Relaxed structures: Al0.25Ga0.75N/In0.1875Ga0.8125N on ZnO(10−10)

Each layer is strained to the substrate's lattice, and an alloy is one quasirandom cell.

A superlattice of the two layers (Al8Ga50In6N64), relaxed in r2SCAN:
128
Lattice="10.428 0 0 0 6.456 0 0 0 22.162" pbc="T T T"
Ga 3.896 1.631 0.916
Ga 9.113 1.618 0.88
N 5.872 1.655 0.885
Ga 3.895 4.827 0.919
N 5.874 4.806 0.897
Ga 9.113 4.84 0.884
N 0.654 1.577 0.973
N 0.654 4.88 0.975
Al 1.296 0.001 1.817
N 3.223 0.001 1.82
Ga 6.489 0.008 1.781
N 8.449 0.002 1.76
Ga 1.289 3.228 1.815
N 3.249 3.228 1.819
Al 6.498 3.225 1.782
N 8.409 3.228 1.757
N 0.655 0.003 3.589
Al 3.895 0.004 3.603
N 5.811 0.041 3.625
Ga 9.109 0.007 3.596
N 0.624 3.225 3.63
Ga 3.922 3.224 3.628
N 5.9 3.19 3.593
Ga 9.082 3.22 3.598
Ga 1.299 1.613 4.497
N 3.274 1.578 4.479
Al 6.485 1.607 4.502
N 8.4 1.607 4.485
Ga 1.298 4.843 4.494
N 8.459 4.848 4.483
N 3.282 4.877 4.474
Ga 6.492 4.852 4.495
Ga 3.909 1.615 6.325
N 5.89 1.58 6.314
Ga 9.098 1.612 6.314
N 0.652 1.651 6.329
N 0.662 4.804 6.33
Ga 3.901 4.839 6.327
Ga 9.109 4.843 6.321
N 5.871 4.877 6.351
Ga 1.287 0.001 7.176
N 3.25 0.001 7.199
Al 6.499 0.001 7.218
Al 1.295 3.226 7.185
N 3.223 3.225 7.244
Ga 6.492 3.228 7.227
N 8.453 3.228 7.21
N 8.413 6.455 7.202
N 0.658 3.228 8.947
Al 3.889 3.23 9.032
Ga 9.116 3.232 9.043
N 5.892 6.419 9.024
Ga 9.091 6.448 9.037
N 0.632 6.453 8.987
Ga 3.916 6.451 9.023
N 5.805 3.264 9.074
Ga 1.294 1.614 9.856
N 3.286 1.635 9.901
Ga 6.496 1.616 9.928
N 8.446 1.617 9.927
Ga 1.294 4.84 9.856
N 3.277 4.817 9.903
Al 6.493 4.839 9.929
N 8.39 4.835 9.924
N 0.542 1.597 11.61
N 0.529 4.857 11.604
Ga 3.985 1.602 11.739
Ga 3.995 4.851 11.732
N 5.933 1.612 11.802
Ga 9.057 1.603 11.777
N 5.951 4.844 11.752
Ga 9.045 4.851 11.767
N 3.382 3.23 12.565
In 1.262 3.231 12.681
Ga 6.564 3.233 12.719
N 8.519 3.228 12.746
In 1.314 6.451 12.704
N 3.449 6.451 12.729
Ga 6.516 6.45 12.746
N 8.476 6.455 12.759
Ga 9.102 -0.001 14.627
In 3.928 3.228 14.598
N 6.046 3.231 14.604
Ga 9.105 3.229 14.633
Ga 3.935 6.455 14.638
N 5.895 6.454 14.624
N 0.611 -0.001 14.697
N 0.641 3.228 14.707
Ga 6.559 1.604 15.546
N 3.222 1.52 15.616
Ga 1.263 1.597 15.578
N 8.488 1.608 15.552
N 8.488 4.848 15.553
Ga 1.263 4.858 15.58
N 3.221 4.935 15.618
Ga 6.559 4.852 15.551
N 0.546 1.63 17.338
N 0.546 4.826 17.34
Ga 3.987 1.606 17.41
N 5.94 1.612 17.415
Ga 9.066 1.622 17.42
N 5.939 4.845 17.417
Ga 9.067 4.835 17.42
Ga 3.987 4.851 17.411
N 3.392 0.001 18.276
In 1.276 0.001 18.405
Ga 6.564 0 18.367
N 8.516 0 18.385
In 1.326 3.228 18.428
N 3.458 3.228 18.384
Ga 6.516 3.229 18.379
N 8.474 3.228 18.392
In 3.941 0 20.299
N 6.058 0 20.258
Ga 9.093 0 20.276
Ga 3.943 3.229 20.29
N 5.902 3.23 20.256
Ga 9.092 3.229 20.263
N 0.627 0 20.432
N 0.598 3.229 20.423
Ga 6.554 1.632 21.199
N 8.496 1.622 21.189
Ga 6.554 4.826 21.206
N 8.496 4.835 21.192
Ga 1.26 1.63 21.296
N 3.21 1.723 21.266
N 3.212 4.734 21.268
Ga 1.261 4.827 21.297
